Relaxed point defects in MgTiO3 (R-3)

Each is one defect in a periodic cell, named by the atoms that it adds and removes. Nearby atoms may have rearranged, and its site needn't be the most stable one. Unless it was free, the lattice is the bulk crystal's, which may come from another functional.

F in place of one O atom (FMg16O47Ti16, atomic moments summing to 0.9 μB), loosely relaxed in r2SCAN:
80
Lattice="-5.0537 -8.7532 0 -10.1073 0 0 -5.0537 -2.9177 -9.2523" pbc="T T T"
Mg -15.13 -8.753 -8.982
Mg -12.628 -4.375 -8.96
Mg -7.586 -4.412 -8.972
Mg -10.098 -8.755 -8.945
O -16.955 -8.843 -8.153
O -14.153 -10.297 -8.051
O -14.304 -7.131 -8.052
O -11.648 -5.918 -8.065
O -9.407 -4.462 -8.062
O -11.775 -2.769 -8.066
O -6.742 -2.766 -8.098
O -9.116 -10.31 -8.016
O -11.933 -8.837 -8.044
O -9.272 -7.128 -8.045
O -6.557 -5.884 -8.024
O -14.437 -4.441 -8.037
Ti -5.127 -2.916 -7.288
Ti -12.619 -7.271 -7.247
Ti -7.586 -7.323 -7.196
Ti -10.115 -2.93 -7.249
Ti -17.588 -10.039 -6.753
Ti -15.173 -5.837 -6.654
Ti -12.661 -10.184 -6.631
Ti -10.083 -5.84 -6.634
O -10.927 -10.401 -5.853
O -15.979 -10.361 -5.836
O -13.327 -8.673 -5.806
O -8.315 -8.622 -5.786
O -16.138 -7.21 -5.818
O -11.093 -7.2 -5.822
O -13.469 -6.003 -5.832
O -8.424 -5.952 -5.82
O -10.807 -4.285 -5.834
O -5.706 -4.252 -5.821
O -8.549 -2.83 -5.831
F -13.562 -2.888 -5.749
Mg -10.113 -8.755 -4.929
Mg -15.16 -8.746 -4.906
Mg -12.593 -4.435 -4.886
Mg -7.566 -4.362 -4.922
Mg -12.632 -7.303 -4.334
Mg -7.589 -7.289 -4.333
Mg -10.102 -2.913 -4.347
Mg -5.084 -2.927 -4.299
O -11.646 -8.851 -3.436
O -6.593 -8.834 -3.422
O -14.46 -7.378 -3.423
O -9.41 -7.38 -3.426
O -11.79 -5.685 -3.417
O -6.728 -5.664 -3.43
O -9.121 -4.46 -3.428
O -4.061 -4.463 -3.432
O -11.935 -3.011 -3.44
O -6.893 -3.003 -3.426
O -9.263 -1.293 -3.424
O -4.203 -1.313 -3.446
Ti -10.096 -5.838 -2.628
Ti -5.048 -5.835 -2.621
Ti -7.586 -1.456 -2.617
Ti -2.522 -1.468 -2.639
Ti -15.168 -8.757 -2.005
Ti -10.101 -8.764 -2.015
Ti -12.626 -4.384 -1.991
Ti -7.579 -4.371 -2.006
O -13.476 -8.924 -1.207
O -8.419 -8.932 -1.215
O -10.786 -7.225 -1.212
O -5.745 -7.215 -1.193
O -13.619 -5.758 -1.2
O -8.557 -5.757 -1.208
O -10.939 -4.541 -1.21
O -5.896 -4.546 -1.207
O -8.278 -2.837 -1.195
O -3.222 -2.841 -1.204
O -11.089 -1.383 -1.207
O -6.035 -1.383 -1.211
Mg -12.618 -7.309 -0.33
Mg -7.581 -7.3 -0.305
Mg -10.107 -2.918 -0.282
Mg -5.053 -2.927 -0.288

F in place of one O atom (FMg38O113Ti38, charge +1), relaxed in r2SCAN:
190
Lattice="7.5805 10.2121 4.6262 12.6341 -1.4589 -4.6262 -5.0537 11.6709 -4.6262" pbc="T T T"
O 5.886 10.359 -8.095
O 8.295 8.682 -8.036
O 8.58 11.568 -8.006
Ti 7.497 10.204 -7.289
Ti 10.209 11.812 -6.747
Ti 7.603 7.288 -6.632
Ti 5.035 11.689 -6.623
O 6.772 11.476 -5.852
O 9.419 4.459 -5.823
O 6.607 5.932 -5.822
O 11.655 5.92 -5.822
O 4.218 7.129 -5.829
O 9.277 7.133 -5.819
O 1.84 8.833 -5.831
O 11.94 8.836 -5.83
O 6.927 8.87 -5.829
F 9.2 10.248 -5.764
O 4.085 10.294 -5.829
O 1.691 11.5 -5.827
O 11.785 11.522 -5.827
O 4.362 13.206 -5.81
O 9.414 13.2 -5.826
O 6.598 14.669 -5.826
O 11.649 14.682 -5.831
O 9.268 15.876 -5.835
Mg 7.585 4.376 -4.919
Mg 12.642 4.373 -4.926
Mg 0.007 8.748 -4.925
Mg 5.063 8.747 -4.923
Mg 10.159 8.694 -4.867
Mg 2.523 13.126 -4.912
Mg 7.581 13.122 -4.92
Mg 12.647 13.146 -4.905
Mg 10.108 17.508 -4.919
Mg 12.62 18.94 -4.361
Mg 12.641 1.45 -4.328
Mg 5.058 5.835 -4.332
Mg 10.11 5.821 -4.33
Mg -2.518 10.209 -4.333
Mg 2.537 10.208 -4.337
Mg 7.542 10.2 -4.283
Mg 12.642 10.219 -4.33
Mg 5.058 14.591 -4.324
Mg 10.115 14.587 -4.316
O 8.586 -0.083 -3.413
O 10.811 1.368 -3.413
O 8.433 3.08 -3.424
O 13.485 3.083 -3.427
O 6.046 4.29 -3.425
O 11.103 4.286 -3.425
O 3.229 5.749 -3.427
O 8.283 5.751 -3.424
O 13.333 5.751 -3.424
O 10.956 7.443 -3.414
O 0.848 7.461 -3.427
O 5.91 7.465 -3.435
O -1.532 8.665 -3.425
O 3.517 8.663 -3.432
O 8.575 8.668 -3.434
O 13.621 8.669 -3.43
O 0.704 10.13 -3.434
O 5.734 10.13 -3.428
O 10.808 10.123 -3.436
O -1.686 11.842 -3.414
O 3.368 11.839 -3.424
O 8.435 11.82 -3.45
O 13.485 11.842 -3.426
O 0.979 13.046 -3.422
O 6.044 13.034 -3.435
O 11.1 13.044 -3.428
O -1.812 14.521 -3.412
O 3.223 14.505 -3.424
O 8.279 14.501 -3.433
O 13.34 14.512 -3.423
O 5.902 16.212 -3.425
O 10.962 16.216 -3.43
O 16.014 16.223 -3.417
O 8.573 17.414 -3.432
O 13.63 17.432 -3.421
O 10.806 18.883 -3.433
Ti 5.059 2.916 -2.625
Ti 10.108 2.919 -2.62
Ti 15.145 3.011 -2.597
Ti -2.511 7.288 -2.621
Ti 2.535 7.29 -2.627
Ti 7.585 7.292 -2.621
Ti 12.648 7.297 -2.618
Ti 0.02 11.652 -2.62
Ti 5.047 11.674 -2.615
Ti 10.115 11.668 -2.627
Ti 15.166 11.675 -2.62
Ti 2.536 16.048 -2.618
Ti 7.585 16.044 -2.623
Ti 12.645 16.053 -2.62
Ti 10.109 20.415 -2.621
Ti 5.06 -0.002 -2.004
Ti 2.532 4.375 -2.005
Ti 7.584 4.377 -2.005
Ti 12.607 4.383 -2.01
Ti 0.008 8.744 -2.008
Ti 5.054 8.754 -2.006
Ti 10.113 8.751 -1.99
Ti 15.164 8.757 -2.009
Ti 2.526 13.137 -2.004
Ti 7.583 13.128 -2.009
Ti 12.64 13.13 -2.001
Ti 17.694 13.126 -2.002
Ti 0.026 17.512 -2.002
Ti 5.061 17.506 -2.002
Ti 10.114 17.5 -2.008
O 4.365 1.538 -1.194
O 1.55 2.999 -1.186
O 6.602 3.002 -1.198
O -0.84 4.204 -1.194
O 4.214 4.208 -1.196
O 9.27 4.203 -1.201
O 1.836 5.916 -1.202
O 6.89 5.917 -1.201
O 11.939 5.911 -1.193
O 16.988 5.914 -1.207
O 4.071 7.379 -1.204
O 9.125 7.379 -1.197
O 14.177 7.377 -1.205
O 1.687 8.589 -1.204
O 6.74 8.588 -1.205
O 11.796 8.585 -1.196
O 16.845 8.585 -1.206
O 4.358 10.294 -1.199
O 9.414 10.292 -1.202
O 14.472 10.293 -1.196
O 1.533 11.759 -1.202
O 6.598 11.754 -1.205
O 11.653 11.753 -1.204
O 16.705 11.757 -1.196
O 4.209 12.964 -1.2
O 9.267 12.958 -1.211
O 14.321 12.963 -1.196
O 1.834 14.674 -1.196
O 6.89 14.662 -1.201
O 11.946 14.673 -1.199
O 4.072 16.133 -1.198
O 9.129 16.128 -1.202
O 1.691 17.344 -1.19
O 6.744 17.334 -1.202
O 4.365 19.044 -1.195
O 6.601 20.51 -1.197
Mg 2.528 1.436 -0.34
Mg 5.061 5.839 -0.3
Mg 10.106 5.834 -0.286
Mg 2.529 10.217 -0.296
Mg 7.583 10.212 -0.293
Mg 12.639 10.213 -0.292
Mg 17.685 10.215 -0.308
Mg 5.059 14.587 -0.291
Mg 10.114 14.582 -0.294
Mg 2.537 18.972 -0.289
Mg 5.077 2.926 0.279
Mg 2.525 7.31 0.277
Mg 7.584 7.295 0.293
Mg 12.638 7.294 0.297
Mg 5.056 11.671 0.294
Mg 10.111 11.668 0.29
Mg 15.164 11.668 0.294
Mg 7.59 16.042 0.292
Mg 2.539 16.05 0.3
O 5.9 4.548 1.206
O 8.57 5.749 1.201
O 3.51 5.764 1.187
O 5.753 7.209 1.199
O 10.809 7.21 1.201
O 3.373 8.923 1.193
O 8.43 8.918 1.198
O 13.488 8.919 1.198
O 6.042 10.127 1.197
O 11.098 10.126 1.203
O 3.224 11.591 1.199
O 8.282 11.587 1.202
O 13.337 11.588 1.202
O 5.903 13.294 1.204
O 10.957 13.292 1.201
O 3.521 14.505 1.203
O 8.572 14.497 1.203
O 5.759 15.964 1.2
Ti 5.053 8.755 1.996
Ti 10.112 8.75 2.004
Ti 7.585 13.126 2.008
Ti 7.581 10.206 2.614
O 6.597 8.833 3.422
O 9.261 10.034 3.428
O 6.895 11.745 3.436

F in place of one O atom (FMg16O47Ti16, charge +1), loosely relaxed in HSE06:
80
Lattice="-5.0537 -8.7532 0 -10.1073 0 0 -5.0537 -2.9177 -9.2523" pbc="T T T"
Mg -15.139 -8.748 -8.968
Mg -12.633 -4.376 -8.953
Mg -7.604 -4.386 -9.003
Mg -10.099 -8.761 -8.946
O -6.598 -5.902 -8.052
O -9.423 -4.457 -8.053
O -6.746 -2.763 -8.089
O -14.167 -10.304 -8.034
O -9.109 -10.325 -7.995
O -16.976 -8.82 -8.026
O -11.943 -8.84 -8.036
O -14.307 -7.118 -8.03
O -9.25 -7.117 -8.041
O -11.644 -5.93 -8.039
O -14.461 -4.451 -8.026
O -11.784 -2.741 -8.039
Ti -10.097 -2.934 -7.251
Ti -5.147 -2.924 -7.293
Ti -12.626 -7.299 -7.248
Ti -7.592 -7.192 -7.224
Ti -17.589 -10.061 -6.748
Ti -12.661 -10.194 -6.624
Ti -15.123 -5.829 -6.626
Ti -10.137 -5.836 -6.638
O -10.934 -10.415 -5.863
O -16.016 -10.366 -5.842
O -13.321 -8.678 -5.822
O -8.263 -8.681 -5.832
O -16.142 -7.179 -5.837
O -11.09 -7.205 -5.834
O -13.47 -6.005 -5.822
O -8.424 -6.003 -5.849
O -10.8 -4.298 -5.833
O -5.706 -4.263 -5.835
F -13.545 -2.88 -5.77
O -8.564 -2.828 -5.84
Mg -10.106 -8.766 -4.928
Mg -15.164 -8.738 -4.908
Mg -12.588 -4.438 -4.858
Mg -7.577 -4.376 -4.921
Mg -12.631 -7.312 -4.307
Mg -7.58 -7.294 -4.309
Mg -10.101 -2.914 -4.321
Mg -5.102 -2.936 -4.27
O -11.645 -8.864 -3.426
O -6.597 -8.849 -3.424
O -14.47 -7.375 -3.414
O -9.42 -7.379 -3.426
O -11.784 -5.686 -3.397
O -6.722 -5.663 -3.422
O -9.127 -4.48 -3.423
O -4.065 -4.475 -3.419
O -11.943 -3.01 -3.429
O -6.914 -3.004 -3.417
O -9.258 -1.287 -3.42
O -4.198 -1.311 -3.449
Ti -10.096 -5.843 -2.621
Ti -5.053 -5.84 -2.616
Ti -7.591 -1.46 -2.613
Ti -2.528 -1.468 -2.643
Ti -15.174 -8.759 -2.008
Ti -10.113 -8.761 -2.013
Ti -12.631 -4.385 -1.986
Ti -7.581 -4.376 -2.003
O -13.494 -8.937 -1.209
O -8.433 -8.931 -1.229
O -10.79 -7.23 -1.199
O -5.738 -7.221 -1.197
O -13.616 -5.748 -1.188
O -8.567 -5.747 -1.209
O -10.958 -4.551 -1.196
O -5.908 -4.555 -1.206
O -8.269 -2.845 -1.199
O -3.223 -2.844 -1.214
O -11.096 -1.374 -1.217
O -6.04 -1.369 -1.209
Mg -12.637 -7.321 -0.351
Mg -7.586 -7.296 -0.324
Mg -10.104 -2.913 -0.305
Mg -5.061 -2.924 -0.314

F in place of one O atom (FMg16O47Ti16, atomic moments summing to 0.9 μB), loosely relaxed in HSE06:
80
Lattice="-5.0537 -8.7532 0 -10.1073 0 0 -5.0537 -2.9177 -9.2523" pbc="T T T"
Mg -15.137 -8.75 -8.967
Mg -12.634 -4.38 -8.955
Mg -7.594 -4.418 -8.965
Mg -10.105 -8.759 -8.941
O -16.976 -8.793 -8.13
O -11.652 -5.931 -8.061
O -9.416 -4.465 -8.054
O -11.751 -2.779 -8.079
O -6.741 -2.768 -8.095
O -14.155 -10.303 -8.043
O -9.129 -10.324 -8.011
O -11.942 -8.833 -8.037
O -14.304 -7.123 -8.043
O -9.257 -7.119 -8.046
O -6.576 -5.907 -8.015
O -14.456 -4.44 -8.034
Ti -10.116 -2.928 -7.252
Ti -5.138 -2.92 -7.292
Ti -12.621 -7.271 -7.247
Ti -7.597 -7.331 -7.21
Ti -17.598 -10.096 -6.726
Ti -12.662 -10.19 -6.627
Ti -15.175 -5.84 -6.645
Ti -10.086 -5.83 -6.633
O -10.931 -10.41 -5.861
O -15.954 -10.383 -5.841
O -13.319 -8.682 -5.813
O -8.319 -8.558 -5.818
O -16.138 -7.203 -5.825
O -11.096 -7.189 -5.833
O -13.481 -6.013 -5.836
O -8.433 -5.946 -5.833
O -10.803 -4.293 -5.837
O -5.716 -4.273 -5.83
O -8.536 -2.827 -5.836
F -13.59 -2.916 -5.729
Mg -15.162 -8.756 -4.916
Mg -10.106 -8.75 -4.944
Mg -12.593 -4.453 -4.879
Mg -7.572 -4.366 -4.924
Mg -12.636 -7.31 -4.326
Mg -7.594 -7.291 -4.331
Mg -10.102 -2.912 -4.344
Mg -5.091 -2.934 -4.29
O -11.645 -8.861 -3.432
O -6.597 -8.849 -3.418
O -14.472 -7.38 -3.416
O -9.42 -7.374 -3.415
O -11.789 -5.688 -3.406
O -6.727 -5.666 -3.42
O -9.126 -4.469 -3.417
O -4.068 -4.477 -3.418
O -11.946 -3.011 -3.431
O -6.903 -3.003 -3.416
O -9.257 -1.291 -3.413
O -4.197 -1.308 -3.445
Ti -10.101 -5.839 -2.623
Ti -5.055 -5.844 -2.619
Ti -7.585 -1.456 -2.616
Ti -2.527 -1.47 -2.638
Ti -15.168 -8.762 -2.004
Ti -10.104 -8.758 -2.015
Ti -12.634 -4.388 -1.99
Ti -7.583 -4.373 -2.002
O -13.484 -8.927 -1.213
O -8.432 -8.937 -1.224
O -10.787 -7.228 -1.213
O -5.745 -7.222 -1.202
O -13.622 -5.753 -1.203
O -8.564 -5.748 -1.211
O -5.907 -4.552 -1.211
O -10.953 -4.544 -1.217
O -8.275 -2.842 -1.202
O -3.22 -2.848 -1.212
O -11.092 -1.378 -1.213
O -6.036 -1.376 -1.225
Mg -12.62 -7.307 -0.316
Mg -7.588 -7.301 -0.311
Mg -10.113 -2.92 -0.285
Mg -5.059 -2.924 -0.297

F in place of one O atom (FMg16O47Ti16, charge -1), loosely relaxed in HSE06:
80
Lattice="-5.0537 -8.7532 0 -10.1073 0 0 -5.0537 -2.9177 -9.2523" pbc="T T T"
Mg -15.125 -8.76 -8.974
Mg -10.113 -8.749 -8.915
Mg -12.633 -4.378 -8.949
Mg -7.586 -4.437 -8.923
O -16.94 -8.861 -8.242
O -11.673 -5.925 -8.066
O -11.761 -2.784 -8.086
O -6.729 -2.768 -8.081
O -14.153 -10.316 -8.042
O -9.128 -10.299 -7.997
O -11.952 -8.832 -8.024
O -14.301 -7.136 -8.05
O -9.302 -7.136 -8.016
O -6.517 -5.886 -8.012
O -9.415 -4.467 -8.038
O -14.433 -4.414 -8.028
Ti -5.124 -2.919 -7.268
Ti -12.631 -7.247 -7.232
Ti -10.161 -2.925 -7.237
Ti -7.59 -7.45 -7.13
Ti -17.597 -9.956 -6.779
Ti -15.234 -5.843 -6.683
Ti -12.674 -10.19 -6.625
Ti -10.043 -5.852 -6.631
O -15.969 -10.355 -5.85
O -10.947 -10.402 -5.842
O -13.329 -8.686 -5.798
O -16.15 -7.225 -5.804
O -11.109 -7.181 -5.815
O -13.491 -6.013 -5.845
O -8.451 -5.935 -5.775
O -10.812 -4.284 -5.84
O -5.72 -4.261 -5.811
O -8.543 -2.821 -5.818
O -8.375 -8.61 -5.707
F -13.6 -2.887 -5.724
Mg -15.168 -8.756 -4.911
Mg -10.153 -8.75 -4.918
Mg -12.607 -4.443 -4.913
Mg -7.575 -4.355 -4.917
Mg -10.12 -2.912 -4.357
Mg -12.653 -7.296 -4.339
Mg -7.618 -7.294 -4.317
Mg -5.092 -2.932 -4.293
O -11.665 -8.854 -3.419
O -6.602 -8.846 -3.395
O -14.479 -7.377 -3.407
O -9.43 -7.377 -3.395
O -11.798 -5.682 -3.413
O -6.736 -5.666 -3.408
O -9.134 -4.462 -3.406
O -4.074 -4.474 -3.414
O -11.958 -3.006 -3.427
O -6.906 -2.999 -3.406
O -9.268 -1.296 -3.406
O -4.214 -1.321 -3.405
Ti -10.115 -5.837 -2.626
Ti -5.059 -5.838 -2.613
Ti -7.596 -1.454 -2.609
Ti -2.534 -1.472 -2.622
Ti -15.181 -8.759 -1.995
Ti -10.104 -8.766 -2
Ti -12.636 -4.385 -1.987
Ti -7.588 -4.376 -1.997
O -13.489 -8.922 -1.212
O -8.434 -8.939 -1.205
O -10.787 -7.231 -1.229
O -5.751 -7.222 -1.191
O -13.636 -5.752 -1.214
O -8.562 -5.754 -1.209
O -10.949 -4.537 -1.235
O -5.913 -4.546 -1.206
O -3.217 -2.851 -1.194
O -8.284 -2.842 -1.201
O -11.094 -1.377 -1.205
O -6.042 -1.382 -1.214
Mg -12.614 -7.304 -0.324
Mg -7.588 -7.305 -0.286
Mg -10.116 -2.922 -0.273
Mg -5.056 -2.933 -0.26
